Relaxed crystal structures

SrZr2Ga2O (Pmmn), relaxed in r2SCAN:
{"group": "Pmmn", "origin": 2, "cell": {"a": 3.899, "b": 3.805, "c": 15.217}, "sites": [["Sr", "2a", 0.25, 0.25, 0.0796], ["O", "2a", 0.25, 0.25, 0.9099], ["Zr", "2a", 0.25, 0.25, 0.7663], ["Ga", "2a", 0.25, 0.25, 0.2779], ["Ga", "2b", 0.25, 0.75, 0.386], ["Zr", "2b", 0.25, 0.75, 0.5712]]}

CsZr4Ga2Sb2 (Cmmm), relaxed in r2SCAN:
{"group": "Cmmm", "cell": {"a": 3.874, "b": 29.888, "c": 3.897}, "sites": [["Cs", "2a", 0, 0, 0], ["Sb", "4j", 0, 0.4037, 0.5], ["Zr", "4i", 0, 0.1319, 0], ["Zr", "4j", 0, 0.3012, 0.5], ["Ga", "4i", 0, 0.2234, 0]]}

CsZr8Ga2Si4As2 (Cmmm), relaxed in r2SCAN:
{"group": "Cmmm", "cell": {"a": 3.773, "b": 48.688, "c": 3.771}, "sites": [["Cs", "2a", 0, 0, 0], ["As", "4j", 0, 0.4431, 0.5], ["Zr", "4i", 0, 0.0745, 0], ["Zr", "4j", 0, 0.3843, 0.5], ["Ga", "4i", 0, 0.1306, 0], ["Si", "4i", 0, 0.3368, 0], ["Zr", "4j", 0, 0.1777, 0.5], ["Zr", "4i", 0, 0.2798, 0], ["Si", "4j", 0, 0.234, 0.5]]}

KZr8Ga2Si4As2 (Cmmm), relaxed in r2SCAN:
{"group": "Cmmm", "cell": {"a": 3.765, "b": 47.85, "c": 3.76}, "sites": [["K", "2a", 0, 0, 0], ["As", "4j", 0, 0.4471, 0.5], ["Zr", "4i", 0, 0.0714, 0], ["Zr", "4j", 0, 0.387, 0.5], ["Ga", "4i", 0, 0.1285, 0], ["Si", "4i", 0, 0.3384, 0], ["Zr", "4j", 0, 0.1764, 0.5], ["Zr", "4i", 0, 0.2804, 0], ["Si", "4j", 0, 0.2338, 0.5]]}

CsZr4Ga2Sn2 (Cmmm), relaxed in r2SCAN:
{"group": "Cmmm", "cell": {"a": 3.856, "b": 30.059, "c": 3.962}, "sites": [["Cs", "2a", 0, 0, 0], ["Sn", "4j", 0, 0.4009, 0.5], ["Zr", "4i", 0, 0.1317, 0], ["Zr", "4j", 0, 0.2996, 0.5], ["Ga", "4i", 0, 0.2229, 0]]}

CsZr4In2Ga2 (Cmmm), relaxed in r2SCAN:
{"group": "Cmmm", "cell": {"a": 3.862, "b": 31.371, "c": 3.81}, "sites": [["Cs", "2a", 0, 0, 0], ["In", "4j", 0, 0.4028, 0.5], ["Zr", "4i", 0, 0.1373, 0], ["Zr", "4j", 0, 0.3003, 0.5], ["Ga", "4i", 0, 0.225, 0]]}

CsZr14Ga4Si8Sb2 (Immm), relaxed in r2SCAN:
{"group": "Immm", "cell": {"a": 3.804, "b": 3.821, "c": 80.148}, "sites": [["Cs", "2a", 0, 0, 0], ["Sb", "4i", 0, 0, 0.464], ["Zr", "4i", 0, 0, 0.05], ["Zr", "4i", 0, 0, 0.4254], ["Ga", "4i", 0, 0, 0.084], ["Si", "4j", 0.5, 0, 0.1037], ["Zr", "4j", 0.5, 0, 0.3877], ["Zr", "4j", 0.5, 0, 0.1382], ["Si", "4j", 0.5, 0, 0.3536], ["Si", "4i", 0, 0, 0.3342], ["Zr", "4i", 0, 0, 0.1739], ["Zr", "4i", 0, 0, 0.2999], ["Si", "4i", 0, 0, 0.2086], ["Ga", "4j", 0.5, 0, 0.2286], ["Zr", "4j", 0.5, 0, 0.2636]]}

CsZr14Ga4Si8Bi2 (Immm), relaxed in r2SCAN:
{"group": "Immm", "cell": {"a": 3.808, "b": 3.828, "c": 80.694}, "sites": [["Cs", "2a", 0, 0, 0], ["Bi", "4i", 0, 0, 0.4641], ["Zr", "4i", 0, 0, 0.0516], ["Zr", "4i", 0, 0, 0.4243], ["Ga", "4i", 0, 0, 0.0853], ["Si", "4j", 0.5, 0, 0.1047], ["Zr", "4j", 0.5, 0, 0.3867], ["Zr", "4j", 0.5, 0, 0.1391], ["Si", "4j", 0.5, 0, 0.3528], ["Si", "4i", 0, 0, 0.3335], ["Zr", "4i", 0, 0, 0.1745], ["Zr", "4i", 0, 0, 0.2995], ["Si", "4i", 0, 0, 0.2088], ["Ga", "4j", 0.5, 0, 0.2288], ["Zr", "4j", 0.5, 0, 0.2635]]}

CsZr14Ga4Sn2Si8 (Immm), relaxed in r2SCAN:
{"group": "Immm", "cell": {"a": 3.797, "b": 3.833, "c": 80.446}, "sites": [["Cs", "2a", 0, 0, 0], ["Sn", "4i", 0, 0, 0.4631], ["Zr", "4i", 0, 0, 0.0507], ["Zr", "4i", 0, 0, 0.4245], ["Ga", "4i", 0, 0, 0.0846], ["Si", "4j", 0.5, 0, 0.1043], ["Zr", "4j", 0.5, 0, 0.3872], ["Zr", "4j", 0.5, 0, 0.1388], ["Si", "4j", 0.5, 0, 0.3531], ["Si", "4i", 0, 0, 0.3338], ["Zr", "4i", 0, 0, 0.1742], ["Zr", "4i", 0, 0, 0.2997], ["Si", "4i", 0, 0, 0.2087], ["Ga", "4j", 0.5, 0, 0.2288], ["Zr", "4j", 0.5, 0, 0.2636]]}

CsSc2Zr14Ga4Si10Sb2 (Cmmm), relaxed in r2SCAN:
{"group": "Cmmm", "cell": {"a": 3.801, "b": 89.46, "c": 3.846}, "sites": [["Cs", "2a", 0, 0, 0], ["Sb", "4j", 0, 0.4676, 0.5], ["Sc", "4i", 0, 0.0429, 0], ["Zr", "4j", 0, 0.4331, 0.5], ["Ga", "4i", 0, 0.0734, 0], ["Si", "4i", 0, 0.4085, 0], ["Zr", "4j", 0, 0.0989, 0.5], ["Zr", "4i", 0, 0.3775, 0], ["Si", "4j", 0, 0.1296, 0.5], ["Si", "4j", 0, 0.3529, 0.5], ["Zr", "4i", 0, 0.1543, 0], ["Zr", "4j", 0, 0.3223, 0.5], ["Si", "4i", 0, 0.1853, 0], ["Ga", "4i", 0, 0.2969, 0], ["Zr", "4j", 0, 0.2103, 0.5], ["Zr", "4i", 0, 0.2657, 0], ["Si", "4j", 0, 0.2411, 0.5]]}
